Relaxed crystal structures

Mn2FeBe (Imm2), relaxed in r2SCAN:
{"group": "Imm2", "cell": {"a": 3.422, "b": 3.761, "c": 7.264}, "sites": [["Mn", "2a", 0, 0, 0], ["Mn", "2b", 0, 0.5, 0.2487], ["Fe", "2a", 0, 0, 0.4932], ["Be", "2b", 0, 0.5, 0.7473]]}
